Relaxed point defects in W2SeS3 (Pbcm)

Each is one defect in a periodic cell, named by the atoms that it adds and removes. Nearby atoms may have rearranged, and its site needn't be the most stable one. Unless it was free, the lattice is the bulk crystal's, which may come from another functional.

One interstitial S atom (S49Se16W32, charge -2), loosely relaxed in r2SCAN+rVV10:
97
Lattice="0 0 -12.7967 -11.0844 0 -6.3984 0 12.7175 -6.3984" pbc="T T T"
S -9.227 11.019 -22.424
Se -10.148 4.979 -20.792
W -10.135 9.492 -20.801
Se -6.433 11.194 -20.8
W -9.242 3.23 -19.196
S -7.4 4.766 -19.181
S -9.23 7.949 -19.194
W -7.39 9.488 -19.2
S -3.687 10.954 -19.198
S -9.22 11.055 -19.202
Se -10.222 1.524 -17.598
W -6.499 3.195 -17.598
S -4.65 4.734 -17.599
S -10.146 4.779 -17.598
Se -6.484 7.748 -17.599
W -4.592 9.414 -17.599
W -10.135 9.506 -17.599
S -0.879 10.894 -17.598
S -6.424 10.992 -17.599
S -2.631 12.69 -17.599
S -7.415 1.661 -15.979
W -9.243 3.23 -15.999
W -3.694 3.231 -15.998
S -7.401 4.766 -16.015
S -1.88 4.814 -16.029
S -9.229 7.949 -16.004
S -3.69 7.862 -15.985
W -1.849 9.412 -15.998
W -7.39 9.488 -15.998
S -3.687 10.953 -15.998
S -9.221 11.056 -15.996
S -10.198 1.729 -14.395
S -4.622 1.721 -14.378
W -6.496 3.235 -14.396
W -0.944 3.318 -14.415
Se -10.148 4.979 -14.403
Se -4.652 4.965 -14.422
S -6.479 7.934 -14.406
S -0.895 7.942 -14.374
W -4.607 9.422 -14.389
W -10.135 9.493 -14.398
Se -6.435 11.195 -14.398
Se -0.928 11.195 -14.436
S -7.394 1.693 -12.788
S -1.847 1.783 -12.83
W -9.235 3.246 -12.802
W -3.695 3.288 -12.797
S -7.414 4.813 -12.818
S -1.866 4.86 -12.803
S -9.207 7.901 -12.835
S -3.668 7.907 -12.789
W -7.388 9.472 -12.806
W -1.849 9.488 -12.804
S -9.227 11.019 -12.773
S -3.694 11.021 -12.808
Se -10.174 1.524 -11.2
Se -4.622 1.546 -11.2
W -6.515 3.302 -11.199
W -0.952 3.303 -11.2
S -10.172 4.761 -11.2
S -4.644 4.811 -11.2
Se -6.451 7.759 -11.201
Se -0.898 7.786 -11.201
W -10.106 9.393 -11.201
W -4.587 9.465 -11.201
S -6.448 10.994 -11.201
S -0.92 11.025 -11.201
S -7.394 1.693 -9.612
S -1.846 1.781 -9.572
W -9.235 3.247 -9.597
W -3.694 3.287 -9.603
S -7.414 4.813 -9.581
S -1.867 4.86 -9.597
S -9.207 7.901 -9.566
S -3.667 7.907 -9.612
W -7.387 9.472 -9.596
W -1.849 9.488 -9.598
S -3.694 11.021 -9.592
S -10.198 1.729 -8.005
S -4.622 1.72 -8.023
W -6.497 3.235 -8.003
W -0.945 3.318 -7.985
Se -4.652 4.964 -7.978
S -6.478 7.934 -7.995
S -0.895 7.942 -8.027
W -4.606 9.421 -8.012
Se -0.928 11.195 -7.966
S -7.416 1.66 -6.421
S -1.848 1.699 -6.425
W -3.694 3.23 -6.402
S -1.879 4.814 -6.372
S -3.689 7.862 -6.416
W -1.849 9.413 -6.404
Se -4.623 1.494 -4.802
W -0.952 3.24 -4.802
Se -0.896 7.693 -4.802
S -1.848 1.699 -3.179

One interstitial S atom (S49Se16W32, charge -1, atomic moments summing to 0.8 μB), loosely relaxed in r2SCAN+rVV10:
97
Lattice="0 0 -12.7967 -11.0844 0 -6.3984 0 12.7175 -6.3984" pbc="T T T"
S -9.313 11.015 -22.416
Se -10.054 5.009 -20.804
W -10.222 9.475 -20.803
Se -6.52 11.169 -20.799
W -9.157 3.264 -19.2
S -7.312 4.792 -19.191
S -9.317 7.927 -19.199
W -7.477 9.46 -19.202
S -3.793 10.916 -19.212
S -9.304 11.03 -19.199
Se -10.132 1.561 -17.599
W -6.416 3.226 -17.599
S -10.061 4.814 -17.6
S -4.572 4.77 -17.599
Se -6.574 7.72 -17.598
W -4.685 9.384 -17.598
W -10.218 9.48 -17.598
S -1.065 10.901 -17.597
S -6.512 10.962 -17.598
S -2.49 12.622 -17.599
S -7.335 1.689 -15.986
W -9.158 3.264 -15.998
W -3.614 3.263 -16
S -7.313 4.791 -16.008
S -1.803 4.851 -16.032
S -3.785 7.834 -15.98
S -9.316 7.927 -15.997
W -1.954 9.386 -15.983
W -7.477 9.46 -15.994
S -3.793 10.915 -15.983
S -9.304 11.03 -15.996
S -4.534 1.74 -14.388
S -10.116 1.762 -14.395
W -6.411 3.249 -14.395
W -0.854 3.353 -14.427
Se -10.054 5.009 -14.394
Se -4.571 4.982 -14.411
S -6.573 7.909 -14.396
S -0.973 7.914 -14.373
W -4.7 9.397 -14.381
W -10.221 9.475 -14.394
Se -6.52 11.169 -14.397
Se -1.018 11.169 -14.428
S -7.318 1.697 -12.798
S -1.729 1.821 -12.85
W -9.15 3.264 -12.797
W -3.595 3.297 -12.807
S -7.315 4.808 -12.798
S -1.781 4.886 -12.809
S -9.304 7.904 -12.812
S -3.749 7.878 -12.786
W -7.475 9.457 -12.8
W -1.93 9.458 -12.802
S -9.313 11.015 -12.78
S -3.778 10.989 -12.804
Se -10.102 1.547 -11.201
Se -4.496 1.546 -11.201
W -6.411 3.266 -11.2
W -0.861 3.336 -11.2
S -10.084 4.791 -11.201
S -4.555 4.8 -11.201
Se -6.54 7.74 -11.2
Se -0.976 7.758 -11.2
W -10.212 9.42 -11.2
W -4.671 9.436 -11.2
S -6.526 10.976 -11.2
S -1.004 10.996 -11.2
S -7.318 1.697 -9.604
S -1.729 1.821 -9.553
W -9.149 3.265 -9.605
W -3.595 3.297 -9.594
S -7.315 4.809 -9.604
S -1.782 4.887 -9.594
S -9.304 7.904 -9.588
S -3.749 7.877 -9.613
W -7.475 9.457 -9.599
W -1.93 9.457 -9.597
S -3.778 10.988 -9.594
S -4.534 1.74 -8.014
S -10.115 1.761 -8.007
W -6.411 3.249 -8.006
W -0.854 3.354 -7.975
Se -4.572 4.981 -7.991
S -6.573 7.909 -8.003
S -0.973 7.914 -8.026
W -4.699 9.397 -8.019
Se -1.018 11.168 -7.971
S -7.335 1.689 -6.416
S -1.765 1.737 -6.422
W -3.614 3.263 -6.402
S -1.803 4.852 -6.371
S -3.785 7.834 -6.419
W -1.954 9.386 -6.417
Se -4.541 1.526 -4.803
W -0.871 3.278 -4.803
Se -0.983 7.696 -4.801
S -1.764 1.737 -3.184

One interstitial Se atom (S48Se17W32, charge -2), relaxed in r2SCAN+rVV10:
97
Lattice="0 0 -12.7967 -11.0844 0 -6.3984 0 12.7175 -6.3984" pbc="T T T"
S -9.225 10.961 -22.426
Se -10.147 5.031 -20.794
W -10.131 9.436 -20.801
Se -6.428 11.144 -20.799
W -9.247 3.284 -19.197
S -7.404 4.817 -19.182
S -9.226 7.898 -19.19
W -7.386 9.437 -19.201
S -3.678 10.885 -19.194
S -9.218 11.003 -19.205
Se -10.237 1.584 -17.599
W -6.503 3.245 -17.599
S -10.141 4.839 -17.599
S -4.655 4.785 -17.599
Se -6.488 7.694 -17.598
W -4.587 9.347 -17.599
W -10.132 9.457 -17.598
S -0.87 10.805 -17.598
S -6.413 10.935 -17.598
Se -2.585 12.685 -17.599
S -7.42 1.713 -15.978
W -9.247 3.284 -16
W -3.697 3.284 -15.998
S -7.404 4.817 -16.016
S -1.885 4.869 -16.033
S -3.692 7.796 -15.981
S -9.226 7.898 -16.007
W -1.847 9.337 -15.995
W -7.386 9.437 -15.996
S -3.678 10.883 -16.001
S -9.218 11.003 -15.992
S -10.206 1.784 -14.396
S -4.622 1.78 -14.372
W -6.501 3.287 -14.395
W -0.946 3.38 -14.419
Se -10.148 5.031 -14.404
Se -4.661 5.021 -14.429
S -6.479 7.881 -14.406
S -0.89 7.881 -14.365
W -10.131 9.436 -14.396
W -4.606 9.364 -14.387
Se -6.429 11.144 -14.397
Se -0.929 11.135 -14.444
S -7.399 1.746 -12.787
S -1.851 1.861 -12.827
W -9.239 3.297 -12.802
W -3.7 3.358 -12.797
S -7.421 4.866 -12.822
S -1.869 4.93 -12.811
S -9.198 7.844 -12.84
S -3.665 7.854 -12.785
W -7.384 9.42 -12.806
W -1.847 9.435 -12.803
S -9.225 10.962 -12.77
S -3.693 10.968 -12.809
Se -10.179 1.573 -11.2
Se -4.636 1.622 -11.201
W -6.525 3.36 -11.2
W -0.955 3.379 -11.2
S -10.174 4.812 -11.2
S -4.655 4.877 -11.201
Se -6.447 7.711 -11.2
Se -0.893 7.738 -11.2
W -10.093 9.326 -11.201
W -4.585 9.413 -11.2
S -6.445 10.943 -11.2
S -0.919 10.975 -11.2
S -7.399 1.746 -9.614
S -1.851 1.859 -9.576
W -9.238 3.298 -9.598
W -3.7 3.357 -9.604
S -7.421 4.866 -9.578
S -1.87 4.93 -9.591
S -9.197 7.844 -9.561
S -3.665 7.854 -9.615
W -7.383 9.42 -9.595
W -1.847 9.435 -9.598
S -3.693 10.967 -9.59
S -10.205 1.784 -8.005
S -4.623 1.78 -8.029
W -6.502 3.287 -8.005
W -0.947 3.38 -7.983
Se -4.661 5.02 -7.972
S -6.479 7.881 -7.994
S -0.89 7.882 -8.035
W -4.605 9.363 -8.012
Se -0.929 11.135 -7.956
S -7.42 1.712 -6.423
S -1.85 1.754 -6.429
W -3.697 3.283 -6.402
S -1.884 4.869 -6.369
S -3.691 7.795 -6.418
W -1.847 9.339 -6.405
Se -4.624 1.544 -4.802
W -0.954 3.293 -4.802
Se -0.886 7.625 -4.802
S -1.85 1.754 -3.177

One interstitial Se atom (S48Se17W32, charge -1, atomic moments summing to 0.8 μB), relaxed in r2SCAN+rVV10:
97
Lattice="0 0 -12.7967 -11.0844 0 -6.3984 0 12.7175 -6.3984" pbc="T T T"
S -9.271 10.987 -22.419
Se -10.088 5.034 -20.805
W -10.18 9.449 -20.803
Se -6.475 11.146 -20.8
W -9.201 3.287 -19.199
S -7.354 4.811 -19.189
S -9.275 7.907 -19.196
W -7.435 9.439 -19.203
S -3.75 10.87 -19.215
S -9.263 11.01 -19.202
Se -10.189 1.59 -17.599
W -6.459 3.243 -17.598
S -10.093 4.846 -17.599
S -4.617 4.789 -17.599
Se -6.541 7.695 -17.598
W -4.644 9.345 -17.599
W -10.177 9.463 -17.599
S -0.988 10.814 -17.598
S -6.463 10.936 -17.598
Se -2.47 12.644 -17.6
S -7.38 1.708 -15.983
W -9.201 3.287 -15.998
W -3.656 3.287 -16
S -7.354 4.811 -16.009
S -1.847 4.88 -16.038
S -3.75 7.794 -15.977
S -9.275 7.907 -16.001
W -1.913 9.337 -15.976
W -7.435 9.439 -15.995
S -3.75 10.87 -15.982
S -9.263 11.01 -15.995
S -10.163 1.788 -14.395
S -4.572 1.769 -14.382
W -6.454 3.271 -14.394
W -0.894 3.393 -14.434
Se -10.089 5.034 -14.393
Se -4.62 5.01 -14.418
S -6.537 7.884 -14.397
S -0.928 7.882 -14.365
W -10.18 9.449 -14.395
W -4.661 9.363 -14.378
Se -6.475 11.146 -14.397
Se -0.981 11.139 -14.437
S -1.773 1.882 -12.854
S -7.36 1.719 -12.797
W -9.191 3.286 -12.797
W -3.64 3.344 -12.809
S -7.36 4.834 -12.801
S -1.823 4.932 -12.815
S -9.254 7.871 -12.821
S -3.707 7.852 -12.782
W -7.434 9.434 -12.802
W -1.889 9.434 -12.802
S -9.271 10.988 -12.779
S -3.738 10.964 -12.807
Se -10.144 1.567 -11.2
Se -4.545 1.592 -11.201
W -6.46 3.297 -11.2
W -0.901 3.386 -11.2
S -10.123 4.81 -11.2
S -4.607 4.838 -11.2
Se -6.498 7.718 -11.2
Se -0.933 7.739 -11.2
W -10.152 9.378 -11.201
W -4.629 9.413 -11.2
S -6.484 10.953 -11.2
S -0.966 10.976 -11.2
S -7.36 1.719 -9.604
W -9.19 3.286 -9.604
W -3.64 3.343 -9.592
S -7.361 4.835 -9.6
S -1.824 4.932 -9.586
S -9.254 7.871 -9.579
S -3.707 7.851 -9.618
W -7.433 9.434 -9.599
W -1.889 9.434 -9.598
S -3.738 10.964 -9.593
S -1.772 1.88 -9.548
S -10.162 1.788 -8.006
S -4.572 1.769 -8.019
W -6.454 3.271 -8.006
W -0.895 3.393 -7.968
Se -4.62 5.01 -7.983
S -6.537 7.884 -8.003
S -0.929 7.883 -8.035
W -4.661 9.363 -8.022
Se -0.981 11.139 -7.962
S -7.38 1.708 -6.417
S -1.805 1.763 -6.424
W -3.656 3.286 -6.401
S -1.847 4.88 -6.364
S -3.75 7.794 -6.423
W -1.913 9.338 -6.424
Se -4.58 1.545 -4.802
W -0.912 3.301 -4.802
Se -0.933 7.654 -4.802
S -1.805 1.763 -3.181

One interstitial W atom (S48Se16W33, charge +4, atomic moments summing to 1.9 μB), loosely relaxed in r2SCAN+rVV10:
97
Lattice="0 0 -12.7967 -11.0844 0 -6.3984 0 12.7175 -6.3984" pbc="T T T"
S -9.173 11.089 -22.398
Se -10.224 4.961 -20.8
W -10.087 9.534 -20.798
Se -6.415 11.265 -20.797
W -9.286 3.242 -19.199
S -7.455 4.793 -19.187
S -9.175 7.979 -19.206
W -7.342 9.531 -19.199
S -9.179 11.08 -19.187
S -3.625 11.066 -19.171
Se -10.215 1.523 -17.597
W -6.542 3.236 -17.596
S -10.218 4.767 -17.596
S -4.681 4.758 -17.597
Se -6.421 7.798 -17.597
W -10.09 9.517 -17.597
W -4.567 9.489 -17.597
S -6.407 11.045 -17.596
S -0.872 10.997 -17.595
W -2.604 12.714 -17.6
S -7.45 1.692 -15.984
W -9.286 3.242 -15.993
W -3.74 3.244 -15.995
S -7.456 4.793 -16.006
S -1.903 4.792 -16.008
S -9.175 7.979 -15.987
S -3.648 7.971 -15.972
W -7.342 9.53 -15.994
W -1.794 9.487 -15.974
S -9.179 11.08 -16.006
S -3.623 11.066 -16.024
S -10.215 1.714 -14.394
S -4.691 1.73 -14.401
W -0.984 3.242 -14.42
W -6.545 3.257 -14.392
Se -10.224 4.961 -14.392
Se -4.688 4.976 -14.406
S -6.403 8.019 -14.388
S -0.854 7.992 -14.381
W -10.086 9.534 -14.395
W -4.556 9.547 -14.376
Se -0.861 11.242 -14.39
Se -6.415 11.264 -14.396
S -7.463 1.691 -12.81
S -1.935 1.712 -12.808
W -9.29 3.236 -12.797
W -3.769 3.27 -12.808
S -7.465 4.799 -12.783
S -1.908 4.79 -12.803
S -9.165 7.979 -12.804
S -3.648 7.981 -12.802
W -7.343 9.543 -12.798
W -1.808 9.525 -12.798
S -9.173 11.09 -12.795
S -3.633 11.091 -12.781
Se -10.224 1.508 -11.198
Se -4.712 1.516 -11.199
W -6.568 3.245 -11.197
W -0.986 3.257 -11.198
S -10.229 4.754 -11.198
S -4.704 4.773 -11.197
Se -6.409 7.823 -11.199
Se -0.868 7.807 -11.198
W -10.056 9.523 -11.199
W -4.549 9.535 -11.199
S -0.865 11.045 -11.198
S -6.406 11.068 -11.198
S -7.463 1.691 -9.587
S -1.933 1.709 -9.587
W -9.29 3.236 -9.598
W -3.769 3.269 -9.587
S -7.466 4.799 -9.613
S -1.908 4.789 -9.592
S -9.165 7.979 -9.592
S -3.647 7.982 -9.595
W -7.343 9.543 -9.6
W -1.808 9.525 -9.599
S -3.633 11.092 -9.617
S -10.215 1.714 -8.002
S -4.692 1.729 -7.996
W -0.984 3.242 -7.975
W -6.545 3.257 -8.004
Se -4.687 4.975 -7.99
S -6.403 8.019 -8.008
S -0.854 7.993 -8.015
W -4.556 9.548 -8.022
Se -0.86 11.243 -8.007
S -7.45 1.692 -6.412
S -1.911 1.684 -6.398
W -3.74 3.244 -6.401
S -1.902 4.792 -6.388
S -3.649 7.971 -6.426
W -1.795 9.489 -6.423
Se -4.681 1.521 -4.8
W -0.999 3.226 -4.799
Se -0.845 7.798 -4.8
S -1.911 1.684 -3.201

One interstitial W atom (S48Se16W33, charge +2, atomic moments summing to 1.7 μB), relaxed in r2SCAN+rVV10:
97
Lattice="0 0 -12.7967 -11.0844 0 -6.3984 0 12.7175 -6.3984" pbc="T T T"
S -9.193 11.039 -22.416
Se -10.153 4.965 -20.796
W -10.108 9.499 -20.805
Se -6.424 11.233 -20.802
W -9.281 3.209 -19.217
S -7.43 4.754 -19.179
S -9.194 7.953 -19.205
W -7.363 9.512 -19.204
S -3.64 11.04 -19.18
S -9.204 11.057 -19.199
Se -10.226 1.442 -17.59
W -6.521 3.193 -17.592
S -10.193 4.727 -17.592
S -4.673 4.74 -17.591
Se -6.44 7.785 -17.603
W -10.113 9.499 -17.604
W -4.568 9.48 -17.605
S -0.864 10.841 -17.607
S -6.419 11.027 -17.604
S -7.434 1.658 -15.976
W -9.28 3.212 -15.964
W -3.716 3.23 -15.997
S -7.428 4.755 -16.005
S -1.887 4.806 -16.019
S -3.683 7.924 -15.988
S -9.193 7.953 -16.002
W -1.837 9.435 -15.966
W -7.363 9.512 -16.003
S -3.639 11.042 -16.03
S -9.204 11.057 -16.007
S -10.202 1.698 -14.37
S -4.66 1.697 -14.413
W -6.512 3.219 -14.393
W -0.931 3.279 -14.431
Se -10.151 4.969 -14.386
Se -4.666 4.951 -14.405
S -0.873 7.948 -14.376
S -6.421 7.987 -14.408
W -10.108 9.498 -14.403
W -4.566 9.516 -14.404
Se -6.424 11.234 -14.405
Se -0.886 11.203 -14.411
S -1.885 1.725 -12.927
S -7.414 1.656 -12.8
W -9.242 3.218 -12.79
W -3.729 3.233 -12.818
S -7.404 4.764 -12.778
S -1.888 4.803 -12.806
S -9.169 7.923 -12.833
S -3.663 7.953 -12.811
W -7.356 9.505 -12.81
W -1.824 9.497 -12.803
S -9.193 11.039 -12.792
S -3.652 11.061 -12.796
W -1.372 0.383 -11.188
Se -10.193 1.502 -11.194
Se -4.613 1.49 -11.193
W -6.493 3.198 -11.193
W -0.998 3.27 -11.193
S -4.652 4.748 -11.194
S -10.17 4.75 -11.192
Se -6.419 7.787 -11.205
Se -0.885 7.781 -11.206
W -10.048 9.441 -11.206
W -4.567 9.503 -11.206
S -6.424 11.031 -11.205
S -0.888 11.026 -11.205
S -7.413 1.656 -9.588
W -9.243 3.216 -9.596
W -3.729 3.235 -9.567
S -7.406 4.764 -9.609
S -1.888 4.805 -9.582
S -9.169 7.922 -9.577
S -3.663 7.951 -9.601
W -7.357 9.504 -9.602
W -1.824 9.495 -9.609
S -3.653 11.06 -9.614
S -1.887 1.728 -9.45
S -10.201 1.695 -8.016
S -4.66 1.699 -7.974
W -6.512 3.219 -7.993
W -0.929 3.285 -7.953
Se -4.668 4.952 -7.981
S -0.873 7.947 -8.035
S -6.422 7.986 -8.002
W -4.567 9.514 -8.007
Se -0.888 11.202 -8.001
S -7.434 1.657 -6.411
S -1.87 1.696 -6.386
W -3.716 3.231 -6.39
S -1.887 4.808 -6.365
S -3.684 7.922 -6.423
W -1.839 9.433 -6.447
Se -4.644 1.494 -4.796
W -0.959 3.239 -4.794
Se -0.87 7.745 -4.807
S -1.87 1.694 -3.205

One interstitial W atom (S48Se16W33, charge +3, atomic moments summing to 2.8 μB), relaxed in r2SCAN+rVV10:
97
Lattice="0 0 -12.7967 -11.0844 0 -6.3984 0 12.7175 -6.3984" pbc="T T T"
S -9.174 11.114 -22.396
Se -10.224 4.939 -20.803
W -10.089 9.558 -20.798
Se -6.419 11.285 -20.797
W -9.283 3.224 -19.199
S -7.45 4.776 -19.188
S -9.179 7.997 -19.207
W -7.345 9.551 -19.2
S -9.179 11.103 -19.186
S -3.63 11.076 -19.17
Se -10.21 1.509 -17.596
W -6.539 3.213 -17.596
S -4.676 4.739 -17.596
S -10.205 4.761 -17.596
Se -6.427 7.814 -17.597
W -10.092 9.541 -17.597
W -4.57 9.504 -17.598
S -0.878 11.022 -17.597
S -6.409 11.063 -17.597
W -2.626 12.699 -17.596
S -7.449 1.67 -15.985
W -9.283 3.223 -15.993
W -3.738 3.218 -15.995
S -7.451 4.776 -16.003
S -1.9 4.768 -16.008
S -9.179 7.997 -15.986
S -3.649 7.985 -15.969
W -1.795 9.509 -15.975
W -7.345 9.55 -15.994
S -9.179 11.103 -16.007
S -3.63 11.075 -16.024
S -10.211 1.689 -14.396
S -4.687 1.706 -14.397
W -6.542 3.233 -14.392
W -0.981 3.218 -14.418
Se -10.224 4.939 -14.389
Se -4.685 4.954 -14.408
S -6.405 8.035 -14.387
S -0.856 8.012 -14.381
W -10.089 9.558 -14.396
W -4.558 9.568 -14.374
Se -6.418 11.284 -14.397
Se -0.863 11.265 -14.39
S -7.46 1.667 -12.81
S -1.926 1.701 -12.786
W -9.288 3.21 -12.796
W -3.764 3.253 -12.806
S -7.465 4.78 -12.784
S -1.904 4.779 -12.809
S -9.17 8 -12.803
S -3.65 8 -12.801
W -1.81 9.549 -12.798
W -7.346 9.566 -12.798
S -9.174 11.114 -12.798
S -3.635 11.115 -12.78
Se -10.22 1.483 -11.197
Se -4.709 1.511 -11.198
W -6.569 3.223 -11.197
W -0.976 3.253 -11.198
S -10.228 4.732 -11.198
S -4.705 4.759 -11.198
Se -6.412 7.843 -11.199
Se -0.871 7.827 -11.199
W -10.06 9.55 -11.199
W -4.552 9.558 -11.199
S -6.409 11.091 -11.199
S -0.866 11.069 -11.198
S -7.46 1.667 -9.585
S -1.925 1.701 -9.61
W -9.288 3.211 -9.599
W -3.764 3.253 -9.589
S -7.465 4.78 -9.612
S -1.904 4.778 -9.586
S -9.17 8 -9.594
S -3.649 8 -9.597
W -1.81 9.549 -9.6
W -7.346 9.566 -9.6
S -3.635 11.115 -9.618
S -10.211 1.69 -7.999
S -4.687 1.706 -7.999
W -6.543 3.234 -8.003
W -0.981 3.217 -7.976
Se -4.685 4.954 -7.987
S -6.405 8.036 -8.01
S -0.856 8.012 -8.017
W -4.558 9.569 -8.024
Se -0.863 11.265 -8.007
S -7.449 1.67 -6.411
S -1.911 1.655 -6.4
W -3.738 3.218 -6.4
S -1.9 4.768 -6.387
S -3.65 7.986 -6.429
W -1.795 9.509 -6.423
Se -4.681 1.498 -4.799
W -0.998 3.197 -4.799
Se -0.844 7.817 -4.8
S -1.91 1.656 -3.199

One interstitial W atom (S48Se16W33, charge +1, atomic moments summing to 2.6 μB), relaxed in r2SCAN+rVV10:
97
Lattice="0 0 -12.7967 -11.0844 0 -6.3984 0 12.7175 -6.3984" pbc="T T T"
S -9.215 11.032 -22.414
Se -10.138 4.983 -20.806
W -10.126 9.49 -20.802
Se -6.438 11.223 -20.8
W -9.253 3.24 -19.213
S -7.408 4.777 -19.182
S -9.211 7.946 -19.201
W -7.381 9.503 -19.202
S -3.655 11.021 -19.184
S -9.221 11.05 -19.198
Se -10.173 1.436 -17.594
W -6.504 3.21 -17.594
S -10.196 4.739 -17.594
S -4.653 4.75 -17.594
Se -6.459 7.777 -17.601
W -10.129 9.493 -17.601
W -4.583 9.466 -17.601
S -0.907 10.838 -17.601
S -6.431 11.017 -17.601
S -7.422 1.672 -15.983
W -9.254 3.241 -15.974
W -3.699 3.238 -15.999
S -7.407 4.777 -16.006
S -1.875 4.818 -16.024
S -9.21 7.946 -16.001
S -3.705 7.904 -15.985
W -1.86 9.413 -15.959
W -7.38 9.503 -16.001
S -3.655 11.021 -16.018
S -9.221 11.05 -16.004
S -10.178 1.715 -14.38
S -4.646 1.707 -14.414
W -6.498 3.231 -14.398
W -0.908 3.301 -14.441
Se -10.137 4.984 -14.382
Se -4.647 4.953 -14.402
S -0.888 7.934 -14.369
S -6.445 7.975 -14.404
W -10.127 9.489 -14.4
W -4.586 9.497 -14.401
Se -6.438 11.223 -14.402
Se -0.908 11.19 -14.415
S -1.857 1.726 -12.941
S -7.4 1.668 -12.803
W -9.226 3.232 -12.791
W -3.707 3.233 -12.813
S -7.386 4.774 -12.781
S -1.872 4.807 -12.808
S -9.191 7.918 -12.827
S -3.678 7.94 -12.805
W -7.376 9.496 -12.807
W -1.839 9.485 -12.8
S -9.215 11.032 -12.788
S -3.67 11.048 -12.797
W -1.329 0.393 -11.195
Se -10.176 1.515 -11.196
Se -4.604 1.491 -11.195
W -6.476 3.209 -11.195
W -0.995 3.264 -11.195
S -10.157 4.764 -11.195
S -4.63 4.752 -11.196
Se -6.439 7.779 -11.203
Se -0.898 7.773 -11.203
W -10.076 9.439 -11.203
W -4.583 9.492 -11.203
S -6.441 11.022 -11.203
S -0.906 11.017 -11.203
S -7.399 1.668 -9.588
W -9.226 3.232 -9.601
W -3.708 3.234 -9.577
S -7.387 4.775 -9.61
S -1.872 4.808 -9.583
S -9.191 7.918 -9.578
S -3.678 7.94 -9.601
W -7.376 9.496 -9.6
W -1.839 9.485 -9.606
S -3.67 11.047 -9.608
S -1.857 1.727 -9.449
S -10.177 1.715 -8.011
S -4.646 1.707 -7.977
W -6.499 3.231 -7.992
Se -4.648 4.953 -7.989
S -0.888 7.933 -8.036
S -6.445 7.975 -8.001
W -4.586 9.497 -8.005
Se -0.909 11.19 -7.991
W -0.908 3.302 -7.95
S -7.421 1.671 -6.408
S -1.851 1.706 -6.39
W -3.699 3.238 -6.392
S -1.875 4.818 -6.367
S -3.706 7.904 -6.421
W -1.86 9.414 -6.447
Se -4.631 1.506 -4.798
W -0.944 3.251 -4.797
Se -0.889 7.732 -4.805
S -1.85 1.706 -3.205

Se in place of one W atom (S48Se17W31, charge +2), relaxed in r2SCAN+rVV10:
96
Lattice="0 0 -12.7967 -11.0844 0 -6.3984 0 12.7175 -6.3984" pbc="T T T"
S -9.223 11.086 -22.401
Se -10.198 4.95 -20.964
W -10.136 9.545 -20.791
Se -6.452 11.259 -20.793
Se -9.904 3.199 -19.196
S -7.296 4.7 -19.161
S -9.224 7.985 -19.206
W -7.391 9.536 -19.195
S -9.223 11.087 -19.184
S -3.682 11.087 -19.187
W -6.394 3.226 -17.622
S -4.562 4.727 -17.584
Se -6.453 7.816 -17.598
W -10.136 9.527 -17.597
W -4.595 9.53 -17.596
S -6.453 11.055 -17.594
S -0.913 11.055 -17.597
Se -10.187 1.423 -17.437
S -10.216 4.755 -17.429
S -7.398 1.671 -16.016
W -3.691 3.181 -15.989
S -7.406 4.732 -16.019
S -1.876 4.744 -16.023
S -9.225 7.989 -15.984
S -3.684 7.988 -15.987
W -7.391 9.538 -15.996
W -1.853 9.538 -15.996
S -9.225 11.087 -16.007
S -3.684 11.088 -16.004
W -9.262 3.191 -15.895
S -4.641 1.657 -14.394
W -6.492 3.194 -14.402
W -0.994 3.19 -14.441
Se -4.635 4.91 -14.39
S -6.453 8.021 -14.396
S -0.913 8.022 -14.394
W -10.136 9.549 -14.395
W -4.595 9.547 -14.396
Se -6.453 11.26 -14.393
Se -0.911 11.257 -14.397
S -10.2 1.645 -14.348
Se -10.199 4.928 -14.343
S -7.396 1.623 -12.812
S -1.867 1.622 -12.807
W -9.235 3.18 -12.797
W -3.703 3.179 -12.797
S -7.394 4.735 -12.779
S -1.871 4.742 -12.787
S -9.223 7.99 -12.806
S -3.683 7.99 -12.804
W -7.391 9.54 -12.797
W -1.851 9.541 -12.796
S -9.223 11.091 -12.786
S -3.684 11.09 -12.788
Se -10.2 1.432 -11.251
Se -4.634 1.448 -11.204
W -6.494 3.163 -11.189
W -0.992 3.176 -11.155
S -10.201 4.714 -11.247
S -4.643 4.7 -11.198
Se -6.452 7.817 -11.198
Se -0.913 7.82 -11.198
W -10.136 9.531 -11.2
W -4.595 9.532 -11.198
S -6.453 11.058 -11.197
S -0.908 11.055 -11.196
W -9.264 3.169 -9.698
S -7.41 1.624 -9.573
S -1.871 1.617 -9.576
W -3.691 3.177 -9.604
S -7.399 4.684 -9.572
S -1.883 4.744 -9.592
S -9.223 7.991 -9.59
S -3.684 7.989 -9.591
W -7.39 9.538 -9.597
W -1.849 9.538 -9.597
S -3.684 11.087 -9.603
S -10.219 1.616 -8.16
S -4.56 1.627 -8.012
W -6.393 3.124 -7.967
W -0.96 3.188 -7.988
Se -4.606 4.911 -8.002
S -6.454 8.018 -7.996
S -0.908 8.021 -7.999
W -4.595 9.544 -7.997
Se -0.913 11.257 -7.996
S -7.292 1.648 -6.429
S -1.861 1.615 -6.411
W -3.674 3.178 -6.4
S -1.862 4.744 -6.388
S -3.684 7.987 -6.406
W -1.851 9.535 -6.399
Se -4.603 1.444 -4.796
W -0.961 3.171 -4.81
Se -0.911 7.82 -4.797
S -1.881 1.616 -3.206
